Relaxed crystal structures

Na2Sn3O7 (Pnma), relaxed in r2SCAN:
{"group": "Pnma", "cell": {"a": 16.467, "b": 3.123, "c": 11.887}, "sites": [["Na", "4c", 0.0662, 0.25, 0.1103], ["Na", "4c", 0.191, 0.25, 0.5636], ["Sn", "4c", 0.1173, 0.25, 0.8517], ["Sn", "4c", 0.215, 0.25, 0.2904], ["Sn", "4c", 0.4781, 0.25, 0.8838], ["O", "4c", 0.0073, 0.25, 0.7764], ["O", "4c", 0.1047, 0.25, 0.3713], ["O", "4c", 0.2456, 0.25, 0.901], ["O", "4c", 0.3123, 0.25, 0.6873], ["O", "4c", 0.3366, 0.25, 0.2453], ["O", "4c", 0.4131, 0.25, 0.4531], ["O", "4c", 0.4474, 0.25, 0.0589]]}

Tl2SnTe3 (Pnma), relaxed in r2SCAN:
{"group": "Pnma", "cell": {"a": 8.634, "b": 22.524, "c": 8.747}, "sites": [["Tl", "8d", 0.2098, 0.1683, 0.0085], ["Tl", "8d", 0.2421, 0.0123, 0.9758], ["Sn", "8d", 0.2089, 0.165, 0.5043], ["Te", "4c", 0.0373, 0.25, 0.6715], ["Te", "4c", 0.3768, 0.25, 0.3309], ["Te", "8d", 0.0321, 0.0919, 0.3204], ["Te", "8d", 0.0921, 0.6009, 0.1861]]}

CaSn2O3 (Pnma), relaxed in r2SCAN:
{"group": "Pnma", "cell": {"a": 5.746, "b": 14.271, "c": 5.453}, "sites": [["Ca", "4c", 0.2272, 0.25, 0.0353], ["Sn", "8d", 0.2348, 0.6067, 0.0002], ["O", "4c", 0.3166, 0.25, 0.6201], ["O", "8d", 0.0072, 0.6457, 0.7212]]}

MgSn2O3 (Cmcm), relaxed in r2SCAN:
{"group": "Cmcm", "cell": {"a": 14.076, "b": 5.012, "c": 5.613}, "sites": [["Mg", "4c", 0, 0.1706, 0.25], ["Sn", "8g", 0.1407, 0.7192, 0.25], ["O", "4c", 0, 0.5652, 0.25], ["O", "8e", 0.0943, 0, 0]]}

Ba2SrSn2O7 (I4/mmm), relaxed in r2SCAN:
{"group": "I4/mmm", "cell": {"a": 4.114, "c": 21.417}, "sites": [["Ba", "4e", 0, 0, 0.1844], ["Sr", "2a", 0, 0, 0], ["Sn", "4e", 0, 0, 0.4052], ["O", "2b", 0, 0, 0.5], ["O", "4e", 0, 0, 0.3087], ["O", "8g", 0, 0.5, 0.0921]]}
